Relaxed structures: P63/mmc Ti(0001) on C2/c BiVO4(110)

13 cells of Ti(0001) on 3 of BiVO4(110), with [1-100] along [001]; the film is strained by +0.7% and −0.4% in the plane and +0.0% along its normal. The learned potential PET-MAD placed the film on the substrate, for up to three pairs of terminations. DFT then relaxed up to 6 Å on each side of the interface, with the rest of the substrate held and the rest of the film rigid, and the same atoms of each slab alone.

The interface (Bi24O96Ti65V24), relaxed in r2SCAN+rVV10:
209
Lattice="5.1104 0 0 -2.5527 18.9691 0 0 0 43.2" pbc="T T F"
O 2.999 3.998 7.252
O 0.445 10.321 7.252
O -2.11 16.645 7.252
Bi 1.324 2.122 7.485
Bi 3.88 8.445 7.485
Bi 1.326 14.768 7.485
O -0.644 6.286 7.665
O 1.913 12.609 7.665
O -0.642 18.932 7.665
O 4.568 1.022 8.128
O 2.014 7.345 8.128
O -0.541 13.668 8.128
V 3.949 4.812 8.328
V 1.394 11.135 8.328
V -1.16 17.458 8.328
O 0.271 3.776 8.623
O 2.827 10.099 8.623
O 0.273 16.422 8.623
O 2.407 2.218 9.337
O -0.148 8.541 9.337
O 2.408 14.864 9.337
V 3.817 1.169 9.627
V 1.262 7.492 9.627
V -1.292 13.815 9.627
O 3.133 5.037 9.866
O 0.578 11.36 9.866
O -1.976 17.683 9.866
O 0.594 6.094 10.395
O 3.15 12.417 10.395
O 0.596 18.74 10.395
O -0.105 1.76 10.662
Bi 1.328 3.891 10.723
O 2.451 8.083 10.662
Bi -1.227 10.214 10.723
O -0.103 14.406 10.662
Bi 1.329 16.537 10.723
Bi 1.304 0.146 11.973
Bi 3.86 6.47 11.973
Bi 1.306 12.793 11.973
O 2.586 2.226 12.087
O 0.032 8.549 12.087
O 2.588 14.872 12.087
O -0.561 4.168 12.316
O 1.995 10.491 12.316
O -0.56 16.814 12.316
O 1.994 5.145 12.748
O -0.56 11.468 12.748
O 1.996 17.791 12.748
V 3.836 2.811 13.105
V 1.282 9.134 13.105
V -1.273 15.457 13.105
O 0.003 1.681 13.396
O 2.559 8.004 13.396
O 0.004 14.327 13.396
O 2.558 0.281 13.992
O 0.004 6.604 13.992
O 2.56 12.927 13.992
V 1.281 5.473 14.283
V -1.274 11.796 14.283
V 1.282 18.119 14.283
O 3.123 3.14 14.64
O 0.569 9.463 14.64
O -1.986 15.786 14.64
O 0.568 4.116 15.072
O 3.124 10.439 15.072
O 0.569 16.762 15.072
O 2.558 6.018 15.315
O 0.004 12.341 15.315
O 2.56 18.664 15.315
Bi 1.28 1.78 15.447
Bi 3.836 8.103 15.447
Bi 1.282 14.426 15.447
Bi 3.835 4.433 16.621
Bi 1.281 10.756 16.621
Bi -1.274 17.079 16.621
O 2.557 0.195 16.752
O 0.003 6.518 16.752
O 2.559 12.841 16.752
O 4.548 2.097 16.996
O 1.993 8.42 16.996
O -0.561 14.743 16.996
O 1.992 3.074 17.428
O -0.562 9.397 17.428
O 1.994 15.72 17.428
V 3.834 0.74 17.785
V 1.28 7.063 17.785
V -1.274 13.386 17.785
O 2.557 5.932 18.076
O 0.003 12.256 18.076
O 2.559 18.579 18.076
O 0.002 4.533 18.672
O 2.558 10.856 18.672
O 0.004 17.179 18.672
V 1.279 3.402 18.963
V -1.275 9.725 18.963
V 1.281 16.048 18.963
O 3.121 1.069 19.32
O 0.567 7.392 19.32
O 3.123 13.715 19.32
O 0.572 2.042 19.694
O 0.602 14.703 19.721
O 3.072 8.417 19.834
O 0.043 10.213 20.018
Bi -1.327 18.573 20.023
O 2.55 3.927 20.065
Bi 3.696 5.893 20.055
O 2.486 16.619 20.114
Bi 1.214 12.288 20.221
Bi 1.3 8.679 21.142
Bi 3.896 2.234 21.261
Bi -1.413 14.769 21.315
O 2.036 6.412 21.539
O -0.183 17.069 21.494
O 1.967 18.938 21.473
O -0.204 4.625 21.598
O 2.241 10.724 21.622
O -0.604 12.371 21.627
O 2.052 13.624 22.25
V 1.277 17.523 22.262
O 1.905 1.822 22.357
V 0.895 5.549 22.545
V -1.386 11.09 22.57
O -0.833 9.422 22.785
O 2.211 16.076 22.91
O 0.04 6.887 23.288
O -0.251 14.83 23.409
O 1.828 4.435 23.488
V 1.332 14.509 23.705
O 0.683 18.172 23.675
V 1.938 2.705 23.834
V -0.879 8.204 24.217
O 3.408 11.502 24.264
Bi -1.358 17.521 24.338
Bi 1.039 11.751 24.412
Bi 4.479 1.998 24.486
O 2.546 8.361 24.979
O 0.03 9.249 25.479
O 1.697 14.926 25.59
O 1.854 2.967 25.831
O 1.875 5.859 25.831
O -0.698 6.951 25.83
O -0.87 13.537 25.751
O 1.7 0.129 25.959
O 1.872 17.736 25.971
Ti 1.111 7.58 26.123
Ti 3.427 11.916 26.293
Ti 0.933 4.467 26.686
Ti 3.558 8.778 26.678
Ti 0.827 13.405 26.72
Ti -1.737 14.794 26.809
Ti 3.426 0.13 26.884
Ti 0.851 10.351 26.894
Ti 0.933 16.277 26.856
Ti 0.915 1.62 26.989
Ti 3.422 3.053 26.976
Ti 3.376 5.932 27.032
Ti -1.676 17.719 27.195
Ti 2.721 10.385 28.921
Ti 2.457 7.594 29.035
Ti 2.54 13.191 28.995
Ti -0.014 3.184 29.124
Ti -0.063 8.813 29.14
Ti -0.03 11.871 29.087
Ti -0.007 14.743 29.083
Ti 5.058 0.236 29.218
Ti 2.545 1.559 29.191
Ti 2.438 4.465 29.182
Ti 0.097 5.993 29.181
Ti 2.515 16.086 29.188
Ti 0.129 17.651 29.204
Ti 3.421 0.149 31.434
Ti 0.866 1.608 31.434
Ti 3.422 3.067 31.434
Ti 0.867 4.527 31.434
Ti 3.422 5.986 31.434
Ti 0.867 7.445 31.434
Ti 3.422 8.904 31.434
Ti 0.867 10.363 31.434
Ti 3.423 11.822 31.434
Ti 0.868 13.281 31.434
Ti -1.687 14.741 31.434
Ti 0.868 16.2 31.434
Ti -1.687 17.659 31.434
Ti -0.013 0.145 33.787
Ti 2.542 1.604 33.787
Ti -0.013 3.064 33.787
Ti 2.542 4.523 33.787
Ti -0.013 5.982 33.787
Ti 2.543 7.441 33.787
Ti -0.012 8.9 33.787
Ti 2.543 10.359 33.787
Ti -0.012 11.819 33.787
Ti 2.544 13.278 33.787
Ti -0.012 14.737 33.787
Ti 2.544 16.196 33.787
Ti -0.011 17.655 33.787
Ti 3.415 0.144 35.958
Ti 0.86 1.603 35.958
Ti 3.415 3.062 35.958
Ti 0.86 4.521 35.958
Ti 3.416 5.98 35.958
Ti 0.861 7.44 35.958
Ti 3.416 8.899 35.958
Ti 0.861 10.358 35.958
Ti 3.417 11.817 35.958
Ti 0.861 13.276 35.958
Ti -1.694 14.735 35.958
Ti 0.862 16.195 35.958
Ti -1.693 17.654 35.958

The strained slab of P63/mmc Ti(0001) alone (Ti65), relaxed in r2SCAN+rVV10:
65
Lattice="5.1104 0 0 -2.5527 18.9691 0 0 0 22.4" pbc="T T F"
Ti 3.317 0.093 6.7
Ti 0.763 1.553 6.698
Ti 3.318 3.013 6.703
Ti 0.764 4.471 6.7
Ti 3.318 5.93 6.7
Ti 0.762 7.388 6.7
Ti 3.317 8.851 6.702
Ti 0.764 10.309 6.699
Ti 3.318 11.767 6.698
Ti 0.764 13.227 6.704
Ti -1.791 14.686 6.7
Ti 0.764 16.145 6.697
Ti -1.79 17.604 6.702
Ti 5 0.096 8.848
Ti 2.445 1.553 8.848
Ti -0.108 3.013 8.848
Ti 2.446 4.473 8.85
Ti -0.109 5.931 8.849
Ti 2.447 7.391 8.848
Ti -0.107 8.85 8.847
Ti 2.446 10.312 8.85
Ti -0.11 11.767 8.848
Ti 2.45 13.227 8.848
Ti -0.108 14.69 8.849
Ti 2.445 16.145 8.848
Ti -0.106 17.604 8.849
Ti 3.333 0.095 11.203
Ti 0.778 1.554 11.203
Ti 3.333 3.013 11.203
Ti 0.778 4.472 11.203
Ti 3.334 5.931 11.203
Ti 0.779 7.39 11.203
Ti 3.334 8.85 11.203
Ti 0.779 10.309 11.203
Ti 3.334 11.768 11.203
Ti 0.779 13.227 11.203
Ti -1.776 14.686 11.203
Ti 0.78 16.145 11.203
Ti -1.775 17.605 11.203
Ti 5.009 0.091 13.557
Ti 2.454 1.55 13.557
Ti -0.101 3.009 13.557
Ti 2.454 4.468 13.557
Ti -0.101 5.928 13.557
Ti 2.454 7.387 13.557
Ti -0.101 8.846 13.557
Ti 2.455 10.305 13.557
Ti -0.1 11.764 13.557
Ti 2.455 13.223 13.557
Ti -0.1 14.683 13.557
Ti 2.455 16.142 13.557
Ti -0.1 17.601 13.557
Ti 3.327 0.089 15.727
Ti 0.772 1.548 15.727
Ti 3.327 3.008 15.727
Ti 0.772 4.467 15.727
Ti 3.327 5.926 15.727
Ti 0.772 7.385 15.727
Ti 3.328 8.844 15.727
Ti 0.773 10.303 15.727
Ti 3.328 11.763 15.727
Ti 0.773 13.222 15.727
Ti -1.782 14.681 15.727
Ti 0.774 16.14 15.727
Ti -1.782 17.599 15.727
